Relaxed structures from a DFT study of interstitial O in amorphous In-Ga-Zn oxide (In:Ga:Zn = 1:3:2)

They can include metastable forms and reference structures, such as a clean host or a free molecule. Learned potentials proposed many of the starting structures, and made any amorphous part.

A periodic cell (Ga36In12O97Zn24, charge -2), relaxed in HSE06:
169
Lattice="12.8426 0 0 0 12.8426 0 0 0 12.8426" pbc="T T T"
O 9.035 6.264 0.125
In 2.245 3.099 0.184
O 4.062 8.593 0.25
Ga 10.137 12.137 0.349
O 7.148 1.28 0.392
Ga 5.989 2.723 0.352
In 3.607 6.509 0.434
Zn 10.291 7.655 0.491
O 6.323 9.913 0.495
In 8.907 2.649 0.579
Zn 0.201 5.808 0.582
Zn 12.109 2.799 0.761
O 7.249 3.981 0.788
O 0.826 12.008 0.825
O 10.528 3.797 1.056
O 1.685 6.954 1.099
O 4.423 2.913 1.232
Ga 7.114 12.451 1.237
O 2.236 1.278 1.259
In 7.433 6.028 1.34
In 4.446 10.431 1.318
O 0.746 4.071 1.391
Zn 0.698 8.472 1.448
O 9.758 9.29 1.369
O 11.544 6.56 1.586
Zn 7.809 9.46 1.699
Zn 4.09 1.091 1.983
O 5.375 12.435 1.952
O 10.735 11.957 2.056
Ga 10.535 5.168 2.286
O 4.193 5.719 2.271
O 7.086 7.749 2.351
Ga 1.111 11.209 2.447
O 9.034 1.598 2.538
O 12.676 9.827 2.505
Ga 10.858 10.105 2.54
O 2.699 10.324 2.547
O 7.8 11.431 2.649
Zn 1.078 1.532 2.809
O 11.975 1.859 2.771
Zn 5.079 4.045 2.874
O 8.821 5.387 2.896
Ga 10.607 0.712 3.027
Zn 0.622 4.777 3.204
O 5.186 9.676 3.32
O 6.306 2.568 3.351
Zn 6.071 11.353 3.727
O 1.19 12.572 3.671
O 3.496 1.634 3.823
Ga 3.277 6.108 3.794
Ga 8.045 2.234 3.946
O 11.533 4.678 3.867
O 1.466 6.371 3.877
Zn 5.982 7.842 3.897
O 1.141 3.073 4.103
O 10.154 10.011 4.219
O 6.301 5.361 4.313
Zn 8.923 11.559 4.359
In 3.448 9.659 4.489
Zn 12.071 2.901 4.619
O 3.739 4.435 4.575
Ga 8.127 5.192 4.602
Ga 2.695 0.058 4.69
O 10.265 0.124 4.697
O 4.538 12.261 4.718
In 5.414 1.322 4.813
O 4.004 7.514 4.755
O 8.786 3.499 5.047
O 11.798 7.573 5.015
Ga 0.786 7.597 5.106
O 1.483 9.284 5.118
Ga 2.639 3.001 5.232
O 7.462 1.137 5.313
Zn 11.04 5.826 5.422
O 7.28 11.283 5.366
O 7.06 8.245 5.537
Ga 10.895 9.069 5.586
O 9.153 6.248 5.721
Ga 5.347 4.625 5.773
O 2.56 11.412 5.878
O 2.346 1.255 6.05
O 4.908 2.81 6.203
O 4.777 9.949 6.232
Ga 6.599 9.828 6.285
Zn 11.119 0.128 6.438
Ga 0.89 10.785 6.409
O 12.009 2.228 6.524
O 12.104 9.932 6.6
O 1.469 6.879 6.655
Zn 3.43 7.185 6.675
Ga 8.367 7.589 6.669
Ga 4.265 11.664 6.737
O 6.949 4.641 6.831
Zn 8.172 3.142 6.931
O 1.826 3.54 6.873
O 5.447 0.24 7.024
O 11.97 5.116 6.98
O 9.665 8.867 6.959
O 0.069 12.498 7.032
In 7.578 12.738 7.034
O 4.453 5.575 7.113
Ga 1.007 1.791 7.2
O 9.546 12.297 7.38
Ga 5.319 1.915 7.812
Ga 11.42 3.552 7.78
Ga 0.515 5.935 7.896
O 7.312 10.407 7.888
Zn 3.167 4.314 8.082
Zn 9.435 10.519 8.067
O 7.154 1.893 8.185
O 9.62 3.514 8.181
O 7.416 7.474 8.248
O 1.263 10.3 8.211
O 3.5 8.2 8.316
In 6.335 5.715 8.431
Zn 12.523 9.067 8.354
O 3.922 11.399 8.511
Ga 2.938 9.883 8.793
O 4.183 2.845 8.891
O 12.48 7.254 8.936
O 1.089 1.327 8.978
O 1.809 5.315 9.073
In 0.138 12.187 9.179
O 12.197 3.647 9.399
O 11.712 10.449 9.458
In 7.054 9.136 9.585
Ga 9.213 4.229 9.845
O 4.809 5.698 9.804
Ga 4.032 7.351 9.855
O 11.522 0.869 9.978
O 5.334 0.683 10.132
O 7.537 5.058 10.078
O 10.074 5.805 10.141
O 9.052 10.291 10.076
Zn 7.099 1.65 10.213
O 8.501 0.304 10.328
Ga 0.014 2.196 10.263
Ga 11.622 6.685 10.475
O 5.266 8.501 10.48
Ga 4.284 2.112 10.564
O 3.014 10.161 10.567
O 6.405 10.925 10.595
In 4.491 11.644 10.619
Ga 9.999 1.226 10.844
Ga 10.672 9.824 10.825
Ga 1.746 5.668 10.857
Ga 8.003 11.547 11.028
O 9.07 2.832 11.056
Zn 8.592 6.652 11.14
O 2.691 7.231 11.086
O 1.008 12.196 11.117
Zn 5.925 5.045 11.299
O 5.721 3.053 11.371
O 10.891 8.126 11.41
O 7.644 8.257 11.4
O 0.043 5.835 11.49
O 2.902 1.65 11.587
Zn 2.489 9.005 11.947
O 0.349 2.446 12.043
O 2.857 4.807 12.079
O 11.168 11.062 12.13
Ga 5.926 8.399 12.261
Ga 0.189 11.018 12.263
Ga 2.168 0.101 12.527
O 0.695 9.318 12.515
O 3.701 11.875 12.614
O 10.282 1.065 12.71
O 5.748 6.434 12.689
O 8.386 11.709 12.831
